Relaxed structures from a DFT study of Al(CH3)2Cl adsorbed on Al-terminated θ-CuAl2(001) precovered with 8.2 Cl per nm²

They can include metastable forms and reference structures, such as a clean host or a free molecule. Learned potentials proposed many of the starting structures, and made any amorphous part.

A slab (Al64Cl12Cu24), relaxed in rev-vdW-DF2 with the first 48 atoms held:
100
Lattice="12.0884 0 0 0 12.0884 0 0 0 22.5" pbc="T T F"
Al 3.979 0.957 6
Al 10.023 0.957 6
Al 0.957 2.065 6
Al 7.001 2.065 6
Al 5.088 3.979 6
Al 11.132 3.979 6
Al 2.065 5.088 6
Al 8.11 5.088 6
Al 3.979 7.001 6
Al 10.023 7.001 6
Al 0.957 8.11 6
Al 7.001 8.11 6
Al 5.088 10.023 6
Al 11.132 10.023 6
Al 2.065 11.132 6
Al 8.11 11.132 6
Cu 0 0 7.218
Cu 6.044 0 7.218
Cu 3.022 3.022 7.218
Cu 9.066 3.022 7.218
Cu 0 6.044 7.218
Cu 6.044 6.044 7.218
Cu 3.022 9.066 7.218
Cu 9.066 9.066 7.218
Al 2.065 0.957 8.435
Al 8.11 0.957 8.435
Al 5.088 2.065 8.435
Al 11.132 2.065 8.435
Al 0.957 3.979 8.435
Al 7.001 3.979 8.435
Al 3.979 5.088 8.435
Al 10.023 5.088 8.435
Al 2.065 7.001 8.435
Al 8.11 7.001 8.435
Al 5.088 8.11 8.435
Al 11.132 8.11 8.435
Al 0.957 10.023 8.435
Al 7.001 10.023 8.435
Al 3.979 11.132 8.435
Al 10.023 11.132 8.435
Cu 0 0 9.653
Cu 6.044 0 9.653
Cu 3.022 3.022 9.653
Cu 9.066 3.022 9.653
Cu 0 6.044 9.653
Cu 6.044 6.044 9.653
Cu 3.022 9.066 9.653
Cu 9.066 9.066 9.653
Al 8.204 5.128 10.726
Al 3.868 6.896 10.653
Al 10.037 0.946 10.773
Al 6.965 2.071 10.793
Al 11.211 3.967 10.793
Al 10.023 7.035 10.826
Al 0.944 8.157 10.802
Al 6.889 8.158 10.786
Al 2.035 11.135 10.82
Al 8.12 11.123 10.795
Al 3.958 0.92 10.851
Al 0.963 2.067 10.905
Al 5.059 3.945 10.871
Al 5.062 10.013 10.88
Al 11.101 10.032 10.872
Al 1.958 5.007 11.015
Cu 6.026 5.985 12.099
Cu 12.056 6.18 12.079
Cu 8.948 9.048 12.109
Cu 2.982 9.098 12.097
Cu 6.046 12.008 12.093
Cu 3.055 2.983 12.239
Cu 9.221 2.992 12.153
Cu 12.035 12.073 12.182
Al 7.064 3.912 12.856
Al 8.126 6.9 12.9
Al 8.144 0.804 12.956
Al 3.88 5.226 13.119
Al 4.719 7.785 13.09
Al 11.221 8.264 13.061
Al 1.994 0.897 13.196
Al 3.936 11.152 13.195
Al 10.529 4.745 13.328
Al 4.924 1.671 13.424
Al 1.933 7.161 13.361
Al 7.159 10.185 13.433
Al 1.218 10.251 13.408
Al 10.034 10.906 13.358
Al 10.624 1.477 13.573
Al 1.957 3.6 14.319
Cl 6.406 2.972 14.816
Cl 9.087 5.942 14.796
Cl 5.751 8.73 14.846
Cl 12.038 4.384 15.097
Cl 10.68 9.322 15.074
Cl 4.652 0.222 15.242
Cl 1.669 1.675 15.418
Cl 7.846 11.071 15.368
Cl 1.523 7.322 15.484
Cl 1.675 10.584 15.507
Cl 3.528 4.561 15.578
Cl 10.367 1.501 15.718

A slab (Al64Cl12Cu24), relaxed in rev-vdW-DF2 with the first 48 atoms held:
100
Lattice="12.0884 0 0 0 12.0884 0 0 0 22.5" pbc="T T F"
Al 3.979 0.957 6
Al 10.023 0.957 6
Al 0.957 2.065 6
Al 7.001 2.065 6
Al 5.088 3.979 6
Al 11.132 3.979 6
Al 2.065 5.088 6
Al 8.11 5.088 6
Al 3.979 7.001 6
Al 10.023 7.001 6
Al 0.957 8.11 6
Al 7.001 8.11 6
Al 5.088 10.023 6
Al 11.132 10.023 6
Al 2.065 11.132 6
Al 8.11 11.132 6
Cu 0 0 7.218
Cu 6.044 0 7.218
Cu 3.022 3.022 7.218
Cu 9.066 3.022 7.218
Cu 0 6.044 7.218
Cu 6.044 6.044 7.218
Cu 3.022 9.066 7.218
Cu 9.066 9.066 7.218
Al 2.065 0.957 8.435
Al 8.11 0.957 8.435
Al 5.088 2.065 8.435
Al 11.132 2.065 8.435
Al 0.957 3.979 8.435
Al 7.001 3.979 8.435
Al 3.979 5.088 8.435
Al 10.023 5.088 8.435
Al 2.065 7.001 8.435
Al 8.11 7.001 8.435
Al 5.088 8.11 8.435
Al 11.132 8.11 8.435
Al 0.957 10.023 8.435
Al 7.001 10.023 8.435
Al 3.979 11.132 8.435
Al 10.023 11.132 8.435
Cu 0 0 9.653
Cu 6.044 0 9.653
Cu 3.022 3.022 9.653
Cu 9.066 3.022 9.653
Cu 0 6.044 9.653
Cu 6.044 6.044 9.653
Cu 3.022 9.066 9.653
Cu 9.066 9.066 9.653
Al 8.194 5.117 10.729
Al 3.866 6.896 10.651
Al 10.046 0.948 10.776
Al 6.964 2.074 10.791
Al 11.217 3.965 10.792
Al 10.005 7.012 10.792
Al 0.945 8.159 10.816
Al 6.884 8.157 10.788
Al 2.048 11.144 10.804
Al 8.125 11.124 10.79
Al 3.969 0.927 10.853
Al 0.965 2.066 10.911
Al 5.063 3.947 10.872
Al 5.06 10.012 10.882
Al 11.103 10.037 10.862
Al 1.964 5.006 11.02
Cu 6.037 5.984 12.099
Cu 12.059 6.172 12.071
Cu 8.94 9.048 12.098
Cu 2.975 9.108 12.105
Cu 6.06 12.006 12.094
Cu 3.068 2.988 12.24
Cu 9.231 2.998 12.152
Cu 12.053 12.065 12.189
Al 8.158 0.816 12.938
Al 7.072 3.911 12.862
Al 8.138 6.899 12.894
Al 11.171 8.225 12.998
Al 3.903 5.225 13.127
Al 4.735 7.797 13.074
Al 2.021 0.916 13.194
Al 3.967 11.165 13.2
Al 10.543 4.745 13.331
Al 1.96 7.138 13.34
Al 10.034 10.918 13.326
Al 4.951 1.684 13.421
Al 7.178 10.19 13.442
Al 1.304 10.333 13.451
Al 10.64 1.483 13.566
Al 1.976 3.611 14.322
Cl 6.426 2.979 14.827
Cl 9.1 5.946 14.795
Cl 5.75 8.739 14.84
Cl 10.806 9.308 14.995
Cl 12.053 4.38 15.1
Cl 4.695 0.222 15.241
Cl 1.703 1.685 15.422
Cl 7.925 10.993 15.386
Cl 1.534 7.323 15.456
Cl 3.552 4.57 15.58
Cl 1.71 10.584 15.565
Cl 10.394 1.491 15.711

A slab (Al64Cl12Cu24), relaxed in rev-vdW-DF2 with the first 48 atoms held:
100
Lattice="12.0884 0 0 0 12.0884 0 0 0 22.5" pbc="T T F"
Al 3.979 0.957 6
Al 10.023 0.957 6
Al 0.957 2.065 6
Al 7.001 2.065 6
Al 5.088 3.979 6
Al 11.132 3.979 6
Al 2.065 5.088 6
Al 8.11 5.088 6
Al 3.979 7.001 6
Al 10.023 7.001 6
Al 0.957 8.11 6
Al 7.001 8.11 6
Al 5.088 10.023 6
Al 11.132 10.023 6
Al 2.065 11.132 6
Al 8.11 11.132 6
Cu 0 0 7.218
Cu 6.044 0 7.218
Cu 3.022 3.022 7.218
Cu 9.066 3.022 7.218
Cu 0 6.044 7.218
Cu 6.044 6.044 7.218
Cu 3.022 9.066 7.218
Cu 9.066 9.066 7.218
Al 2.065 0.957 8.435
Al 8.11 0.957 8.435
Al 5.088 2.065 8.435
Al 11.132 2.065 8.435
Al 0.957 3.979 8.435
Al 7.001 3.979 8.435
Al 3.979 5.088 8.435
Al 10.023 5.088 8.435
Al 2.065 7.001 8.435
Al 8.11 7.001 8.435
Al 5.088 8.11 8.435
Al 11.132 8.11 8.435
Al 0.957 10.023 8.435
Al 7.001 10.023 8.435
Al 3.979 11.132 8.435
Al 10.023 11.132 8.435
Cu 0 0 9.653
Cu 6.044 0 9.653
Cu 3.022 3.022 9.653
Cu 9.066 3.022 9.653
Cu 0 6.044 9.653
Cu 6.044 6.044 9.653
Cu 3.022 9.066 9.653
Cu 9.066 9.066 9.653
Al 11.21 3.907 10.654
Al 11.191 9.956 10.707
Al 6.991 2.127 10.817
Al 2.105 5.141 10.778
Al 9.927 6.879 10.773
Al 1 8.127 10.847
Al 6.953 8.136 10.788
Al 2.098 11.185 10.796
Al 10.021 0.923 10.856
Al 3.98 1.006 10.883
Al 1.011 2.004 10.913
Al 5.079 4.015 10.895
Al 4.001 7.047 10.89
Al 5.066 10.072 10.875
Al 8.081 11.132 10.873
Al 8.072 5.007 10.975
Cu 6.084 0.123 12.12
Cu 9.086 2.974 12.143
Cu 2.934 3.114 12.143
Cu 0.086 6.138 12.081
Cu 8.92 9.027 12.143
Cu 2.969 9.211 12.126
Cu 0.067 12.031 12.139
Cu 6.11 6.113 12.159
Al 11.036 8.141 12.894
Al 10.047 11.086 12.91
Al 11.311 2.206 13.051
Al 10.411 4.829 13.091
Al 2.228 7.094 13.218
Al 6.742 10.056 13.215
Al 4.949 2.096 13.254
Al 4.046 5.092 13.251
Al 4.931 8.092 13.306
Al 4.05 11.245 13.271
Al 6.8 4.03 13.44
Al 7.774 1.37 13.508
Al 1.226 4.434 13.474
Al 2.127 1.155 13.561
Al 7.742 7.379 13.589
Al 1.37 10.473 13.599
Cl 9.373 5.782 14.807
Cl 11.863 8.772 14.834
Cl 9.1 11.841 14.812
Cl 0.255 1.73 15.073
Cl 5.423 10.835 15.144
Cl 5.239 4.843 15.216
Cl 3.563 7.769 15.175
Cl 3.788 1.783 15.259
Cl 7.666 2.59 15.428
Cl 1.355 4.915 15.594
Cl 7.319 8.04 15.634
Cl 1.924 10.934 15.674

A slab (Al64Cl12Cu24), relaxed in rev-vdW-DF2 with the first 48 atoms held:
100
Lattice="12.0884 0 0 0 12.0884 0 0 0 22.5" pbc="T T F"
Al 3.979 0.957 6
Al 10.023 0.957 6
Al 0.957 2.065 6
Al 7.001 2.065 6
Al 5.088 3.979 6
Al 11.132 3.979 6
Al 2.065 5.088 6
Al 8.11 5.088 6
Al 3.979 7.001 6
Al 10.023 7.001 6
Al 0.957 8.11 6
Al 7.001 8.11 6
Al 5.088 10.023 6
Al 11.132 10.023 6
Al 2.065 11.132 6
Al 8.11 11.132 6
Cu 0 0 7.218
Cu 6.044 0 7.218
Cu 3.022 3.022 7.218
Cu 9.066 3.022 7.218
Cu 0 6.044 7.218
Cu 6.044 6.044 7.218
Cu 3.022 9.066 7.218
Cu 9.066 9.066 7.218
Al 2.065 0.957 8.435
Al 8.11 0.957 8.435
Al 5.088 2.065 8.435
Al 11.132 2.065 8.435
Al 0.957 3.979 8.435
Al 7.001 3.979 8.435
Al 3.979 5.088 8.435
Al 10.023 5.088 8.435
Al 2.065 7.001 8.435
Al 8.11 7.001 8.435
Al 5.088 8.11 8.435
Al 11.132 8.11 8.435
Al 0.957 10.023 8.435
Al 7.001 10.023 8.435
Al 3.979 11.132 8.435
Al 10.023 11.132 8.435
Cu 0 0 9.653
Cu 6.044 0 9.653
Cu 3.022 3.022 9.653
Cu 9.066 3.022 9.653
Cu 0 6.044 9.653
Cu 6.044 6.044 9.653
Cu 3.022 9.066 9.653
Cu 9.066 9.066 9.653
Al 9.93 0.865 10.725
Al 11.225 3.887 10.726
Al 9.93 6.909 10.725
Al 11.224 9.931 10.726
Al 6.957 2.129 10.794
Al 2.109 5.151 10.794
Al 6.957 8.174 10.794
Al 2.109 11.196 10.794
Al 4.005 1.02 10.898
Al 1.019 2.018 10.898
Al 5.061 4.042 10.898
Al 8.047 5.04 10.897
Al 4.005 7.064 10.897
Al 1.019 8.062 10.897
Al 5.061 10.086 10.898
Al 8.046 11.084 10.898
Cu 6.117 0.138 12.138
Cu 8.98 2.99 12.127
Cu 2.949 3.16 12.139
Cu 0.086 6.012 12.127
Cu 6.117 6.183 12.137
Cu 8.981 9.033 12.126
Cu 2.949 9.205 12.137
Cu 0.085 12.056 12.125
Al 11.081 2.048 12.882
Al 10.073 5.071 12.883
Al 11.082 8.093 12.882
Al 10.073 11.114 12.882
Al 2.267 1.055 13.321
Al 4.974 2.125 13.263
Al 6.798 4.077 13.314
Al 4.093 5.147 13.263
Al 2.269 7.099 13.314
Al 4.974 8.17 13.261
Al 6.798 10.122 13.32
Al 4.091 11.192 13.261
Al 7.745 1.419 13.591
Al 1.321 4.441 13.592
Al 7.746 7.463 13.589
Al 1.318 10.484 13.588
Cl 11.963 2.708 14.816
Cl 9.187 5.731 14.816
Cl 11.968 8.753 14.816
Cl 9.191 11.772 14.816
Cl 3.708 1.861 15.195
Cl 5.362 4.883 15.194
Cl 3.705 7.904 15.193
Cl 5.357 10.927 15.194
Cl 7.519 2.291 15.603
Cl 1.548 5.314 15.603
Cl 7.523 8.346 15.598
Cl 1.538 11.373 15.595

A slab (Al65C2Cl13Cu24H6), relaxed in rev-vdW-DF2 with the first 48 atoms held:
110
Lattice="12.0884 0 0 0 12.0884 0 0 0 27.5" pbc="T T F"
Al 3.979 0.957 6
Al 10.023 0.957 6
Al 0.957 2.065 6
Al 7.001 2.065 6
Al 5.088 3.979 6
Al 11.132 3.979 6
Al 2.065 5.088 6
Al 8.11 5.088 6
Al 3.979 7.001 6
Al 10.023 7.001 6
Al 0.957 8.11 6
Al 7.001 8.11 6
Al 5.088 10.023 6
Al 11.132 10.023 6
Al 2.065 11.132 6
Al 8.11 11.132 6
Cu 0 0 7.218
Cu 6.044 0 7.218
Cu 3.022 3.022 7.218
Cu 9.066 3.022 7.218
Cu 0 6.044 7.218
Cu 6.044 6.044 7.218
Cu 3.022 9.066 7.218
Cu 9.066 9.066 7.218
Al 2.065 0.957 8.435
Al 8.11 0.957 8.435
Al 5.088 2.065 8.435
Al 11.132 2.065 8.435
Al 0.957 3.979 8.435
Al 7.001 3.979 8.435
Al 3.979 5.088 8.435
Al 10.023 5.088 8.435
Al 2.065 7.001 8.435
Al 8.11 7.001 8.435
Al 5.088 8.11 8.435
Al 11.132 8.11 8.435
Al 0.957 10.023 8.435
Al 7.001 10.023 8.435
Al 3.979 11.132 8.435
Al 10.023 11.132 8.435
Cu 0 0 9.653
Cu 6.044 0 9.653
Cu 3.022 3.022 9.653
Cu 9.066 3.022 9.653
Cu 0 6.044 9.653
Cu 6.044 6.044 9.653
Cu 3.022 9.066 9.653
Cu 9.066 9.066 9.653
Al 9.936 0.857 10.742
Al 11.221 3.888 10.701
Al 11.232 9.934 10.705
Al 6.955 2.137 10.792
Al 2.109 5.162 10.776
Al 9.934 6.908 10.757
Al 6.964 8.153 10.815
Al 2.113 11.2 10.763
Al 4.003 1.025 10.887
Al 1.019 2.035 10.875
Al 5.059 4.049 10.916
Al 8.024 5.028 10.937
Al 3.997 7.07 10.906
Al 1.025 8.052 10.91
Al 5.072 10.071 10.889
Al 8.059 11.082 10.909
Cu 6.108 0.135 12.124
Cu 9 2.986 12.088
Cu 2.944 3.198 12.133
Cu 0.071 5.997 12.105
Cu 2.953 9.209 12.136
Cu 0.076 12.079 12.111
Cu 6.098 6.16 12.168
Cu 8.974 9.027 12.18
Al 11.087 2.066 12.879
Al 10.08 5.042 12.876
Al 11.109 8.133 12.909
Al 10.113 11.081 12.934
Al 4.979 2.141 13.236
Al 2.281 1.127 13.29
Al 4.023 5.217 13.256
Al 4.936 8.152 13.297
Al 6.777 10.093 13.265
Al 4.123 11.211 13.268
Al 7.791 1.393 13.507
Al 6.775 4.079 13.484
Al 2.146 7.216 13.454
Al 1.333 4.491 13.607
Al 7.705 7.446 13.634
Al 1.463 10.651 13.55
Cl 11.923 2.661 14.829
Cl 9.248 5.778 14.792
Cl 9.112 11.896 14.799
Cl 0.102 8.189 14.889
Cl 3.666 1.8 15.18
Cl 5.238 4.888 15.223
Cl 3.667 7.927 15.243
Cl 5.396 10.925 15.192
Cl 7.666 2.648 15.413
Cl 1.642 5.121 15.689
Cl 7.34 8.146 15.674
Cl 1.361 11.146 15.657
H 10.966 5.664 17.398
Cl 10.318 9.911 17.567
H 9.441 6.548 17.705
H 1.749 9.181 17.752
Al 11.477 8.136 17.871
C 10.494 6.455 18.003
H 1.846 7.418 18.016
C 1.287 8.331 18.273
H 10.516 6.105 19.049
H 1.423 8.5 19.355

A slab (Al65C2Cl13Cu24H6), relaxed in rev-vdW-DF2 with the first 48 atoms held:
110
Lattice="12.0884 0 0 0 12.0884 0 0 0 27.5" pbc="T T F"
Al 3.979 0.957 6
Al 10.023 0.957 6
Al 0.957 2.065 6
Al 7.001 2.065 6
Al 5.088 3.979 6
Al 11.132 3.979 6
Al 2.065 5.088 6
Al 8.11 5.088 6
Al 3.979 7.001 6
Al 10.023 7.001 6
Al 0.957 8.11 6
Al 7.001 8.11 6
Al 5.088 10.023 6
Al 11.132 10.023 6
Al 2.065 11.132 6
Al 8.11 11.132 6
Cu 0 0 7.218
Cu 6.044 0 7.218
Cu 3.022 3.022 7.218
Cu 9.066 3.022 7.218
Cu 0 6.044 7.218
Cu 6.044 6.044 7.218
Cu 3.022 9.066 7.218
Cu 9.066 9.066 7.218
Al 2.065 0.957 8.435
Al 8.11 0.957 8.435
Al 5.088 2.065 8.435
Al 11.132 2.065 8.435
Al 0.957 3.979 8.435
Al 7.001 3.979 8.435
Al 3.979 5.088 8.435
Al 10.023 5.088 8.435
Al 2.065 7.001 8.435
Al 8.11 7.001 8.435
Al 5.088 8.11 8.435
Al 11.132 8.11 8.435
Al 0.957 10.023 8.435
Al 7.001 10.023 8.435
Al 3.979 11.132 8.435
Al 10.023 11.132 8.435
Cu 0 0 9.653
Cu 6.044 0 9.653
Cu 3.022 3.022 9.653
Cu 9.066 3.022 9.653
Cu 0 6.044 9.653
Cu 6.044 6.044 9.653
Cu 3.022 9.066 9.653
Cu 9.066 9.066 9.653
Al 9.926 0.863 10.725
Al 11.241 3.877 10.718
Al 9.92 6.903 10.723
Al 11.221 9.934 10.723
Al 6.956 2.14 10.794
Al 2.109 5.141 10.798
Al 6.963 8.159 10.807
Al 2.108 11.206 10.79
Al 4.003 1.024 10.902
Al 1.039 1.998 10.926
Al 5.056 4.043 10.912
Al 8.031 5.025 10.926
Al 4.009 7.053 10.894
Al 1.016 8.069 10.89
Al 5.071 10.077 10.887
Al 8.044 11.082 10.897
Cu 6.112 0.136 12.128
Cu 9.009 2.995 12.092
Cu 0.097 6.019 12.133
Cu 8.979 9.034 12.142
Cu 2.965 9.203 12.121
Cu 0.053 12.055 12.102
Cu 2.938 3.145 12.167
Cu 6.12 6.158 12.161
Al 11.092 2.05 12.875
Al 10.081 5.073 12.866
Al 11.087 8.101 12.881
Al 10.055 11.116 12.89
Al 4.998 2.136 13.236
Al 4.09 11.204 13.237
Al 4.093 5.131 13.278
Al 2.28 7.095 13.273
Al 4.971 8.158 13.265
Al 6.782 10.112 13.301
Al 2.268 1.06 13.455
Al 7.803 1.389 13.508
Al 6.827 4.072 13.453
Al 1.319 10.492 13.508
Al 1.328 4.465 13.622
Al 7.738 7.466 13.604
Cl 11.888 2.758 14.822
Cl 9.224 5.771 14.799
Cl 12.069 8.77 14.823
Cl 9.116 11.863 14.803
Cl 3.794 1.87 15.222
Cl 5.318 4.926 15.238
Cl 3.677 7.922 15.183
Cl 5.356 10.922 15.182
Cl 7.664 2.597 15.427
Cl 1.389 11.661 15.441
Cl 7.502 8.324 15.619
Cl 1.574 5.259 15.661
H 11.106 6.219 17.333
H 9.592 7.146 17.568
H 1.948 9.608 17.578
Cl 10.562 10.495 17.819
C 10.62 7.006 17.93
H 2.004 7.847 17.87
Al 11.655 8.658 17.903
C 1.497 8.783 18.15
H 10.558 6.627 18.964
H 1.726 8.972 19.213

A slab (Al65C2Cl13Cu24H6), relaxed in rev-vdW-DF2 with the first 48 atoms held:
110
Lattice="12.0884 0 0 0 12.0884 0 0 0 27.5" pbc="T T F"
Al 3.979 0.957 6
Al 10.023 0.957 6
Al 0.957 2.065 6
Al 7.001 2.065 6
Al 5.088 3.979 6
Al 11.132 3.979 6
Al 2.065 5.088 6
Al 8.11 5.088 6
Al 3.979 7.001 6
Al 10.023 7.001 6
Al 0.957 8.11 6
Al 7.001 8.11 6
Al 5.088 10.023 6
Al 11.132 10.023 6
Al 2.065 11.132 6
Al 8.11 11.132 6
Cu 0 0 7.218
Cu 6.044 0 7.218
Cu 3.022 3.022 7.218
Cu 9.066 3.022 7.218
Cu 0 6.044 7.218
Cu 6.044 6.044 7.218
Cu 3.022 9.066 7.218
Cu 9.066 9.066 7.218
Al 2.065 0.957 8.435
Al 8.11 0.957 8.435
Al 5.088 2.065 8.435
Al 11.132 2.065 8.435
Al 0.957 3.979 8.435
Al 7.001 3.979 8.435
Al 3.979 5.088 8.435
Al 10.023 5.088 8.435
Al 2.065 7.001 8.435
Al 8.11 7.001 8.435
Al 5.088 8.11 8.435
Al 11.132 8.11 8.435
Al 0.957 10.023 8.435
Al 7.001 10.023 8.435
Al 3.979 11.132 8.435
Al 10.023 11.132 8.435
Cu 0 0 9.653
Cu 6.044 0 9.653
Cu 3.022 3.022 9.653
Cu 9.066 3.022 9.653
Cu 0 6.044 9.653
Cu 6.044 6.044 9.653
Cu 3.022 9.066 9.653
Cu 9.066 9.066 9.653
Al 7.002 8.122 10.744
Al 3.892 0.924 10.812
Al 6.915 2.162 10.756
Al 11.153 3.96 10.814
Al 2.048 5.051 10.826
Al 8.124 5.138 10.802
Al 3.931 6.931 10.757
Al 5.105 9.981 10.758
Al 11.138 10.017 10.833
Al 10.049 0.977 10.909
Al 0.939 2.045 10.894
Al 5.043 4.017 10.948
Al 10.031 6.991 10.856
Al 0.948 8.089 10.877
Al 1.987 11.046 10.942
Al 8.158 11.163 10.861
Cu 5.957 0.022 12.121
Cu 3.015 3.05 12.136
Cu 9.112 3.124 12.117
Cu 0.026 5.974 12.078
Cu 5.999 6.048 12.1
Cu 3.039 8.964 12.061
Cu 9.119 9.075 12.178
Cu 12.085 12.03 12.162
Al 8.049 1.042 12.941
Al 6.843 9.938 12.986
Al 3.872 11.066 13.013
Al 2.11 6.895 13.221
Al 11.129 7.963 13.191
Al 4.85 1.875 13.312
Al 11.22 2.059 13.329
Al 7.332 4.342 13.319
Al 7.74 7.351 13.276
Al 4.869 7.929 13.347
Al 1.109 4.1 13.369
Al 4.024 5.071 13.407
Al 1.867 1.188 13.51
Al 10.491 4.724 13.645
Al 1.133 9.663 13.583
Al 10.56 10.671 13.582
Cl 6.686 2.603 14.74
Cl 8.92 0.027 14.751
Cl 10.62 6.696 15.034
Cl 2.62 10.828 15.019
Cl 7.641 5.885 15.074
Cl 3.599 1.661 15.2
Cl 1.574 7.829 15.221
Cl 0.342 1.262 15.258
Cl 10.014 3.466 15.448
Cl 1.241 4.503 15.498
Cl 4.528 4.821 15.496
Cl 11.237 10.175 15.65
H 5.526 11.991 15.649
Cl 4.806 8.106 15.675
Al 6.582 9.577 15.776
H 8.893 8.322 16.183
C 5.907 11.306 16.415
C 8.059 8.742 16.757
H 6.723 11.82 16.947
H 5.086 11.13 17.131
H 7.662 7.941 17.402
H 8.482 9.527 17.404

A slab (Al65C2Cl13Cu24H6), relaxed in rev-vdW-DF2 with the first 48 atoms held:
110
Lattice="12.0884 0 0 0 12.0884 0 0 0 27.5" pbc="T T F"
Al 3.979 0.957 6
Al 10.023 0.957 6
Al 0.957 2.065 6
Al 7.001 2.065 6
Al 5.088 3.979 6
Al 11.132 3.979 6
Al 2.065 5.088 6
Al 8.11 5.088 6
Al 3.979 7.001 6
Al 10.023 7.001 6
Al 0.957 8.11 6
Al 7.001 8.11 6
Al 5.088 10.023 6
Al 11.132 10.023 6
Al 2.065 11.132 6
Al 8.11 11.132 6
Cu 0 0 7.218
Cu 6.044 0 7.218
Cu 3.022 3.022 7.218
Cu 9.066 3.022 7.218
Cu 0 6.044 7.218
Cu 6.044 6.044 7.218
Cu 3.022 9.066 7.218
Cu 9.066 9.066 7.218
Al 2.065 0.957 8.435
Al 8.11 0.957 8.435
Al 5.088 2.065 8.435
Al 11.132 2.065 8.435
Al 0.957 3.979 8.435
Al 7.001 3.979 8.435
Al 3.979 5.088 8.435
Al 10.023 5.088 8.435
Al 2.065 7.001 8.435
Al 8.11 7.001 8.435
Al 5.088 8.11 8.435
Al 11.132 8.11 8.435
Al 0.957 10.023 8.435
Al 7.001 10.023 8.435
Al 3.979 11.132 8.435
Al 10.023 11.132 8.435
Cu 0 0 9.653
Cu 6.044 0 9.653
Cu 3.022 3.022 9.653
Cu 9.066 3.022 9.653
Cu 0 6.044 9.653
Cu 6.044 6.044 9.653
Cu 3.022 9.066 9.653
Cu 9.066 9.066 9.653
Al 9.931 0.865 10.723
Al 11.226 3.887 10.722
Al 9.916 6.901 10.72
Al 11.235 9.925 10.721
Al 6.958 2.137 10.791
Al 2.11 5.162 10.792
Al 6.956 8.166 10.799
Al 2.107 11.182 10.801
Al 4 1.012 10.889
Al 1.02 2.019 10.89
Al 5.064 4.045 10.901
Al 8.03 5.023 10.922
Al 4.009 7.066 10.909
Al 1.034 8.049 10.922
Al 5.058 10.078 10.901
Al 8.047 11.087 10.898
Cu 6.105 0.134 12.128
Cu 9.006 2.988 12.106
Cu 2.955 3.164 12.126
Cu 0.059 6.017 12.096
Cu 8.972 9.043 12.13
Cu 0.097 12.057 12.143
Cu 6.125 6.166 12.161
Cu 2.944 9.185 12.16
Al 11.1 2.052 12.879
Al 10.065 5.07 12.876
Al 11.075 8.096 12.867
Al 10.077 11.121 12.878
Al 4.975 2.136 13.243
Al 4.071 5.159 13.239
Al 2.289 1.048 13.276
Al 4.975 8.156 13.271
Al 6.792 10.118 13.31
Al 4.098 11.176 13.274
Al 6.798 4.079 13.44
Al 2.243 7.1 13.443
Al 7.746 1.424 13.523
Al 1.276 4.423 13.517
Al 7.75 7.469 13.601
Al 1.344 10.505 13.622
Cl 12.019 2.785 14.804
Cl 9.248 5.771 14.823
Cl 11.924 8.772 14.803
Cl 9.138 11.795 14.823
Cl 3.691 1.848 15.177
Cl 5.284 4.887 15.219
Cl 3.747 7.938 15.231
Cl 5.393 10.945 15.186
Cl 7.655 2.546 15.469
Cl 1.414 5.582 15.452
Cl 7.493 8.314 15.617
Cl 1.576 11.284 15.666
H 9.899 9.109 17.257
H 11.635 1.021 17.379
H 10.108 1.957 17.364
H 11.482 9.767 17.766
C 10.662 1.156 17.877
Al 9.654 11.575 17.927
C 10.402 9.774 17.976
Cl 7.533 11.724 18.117
H 10.867 1.511 18.901
H 10.248 9.331 18.973
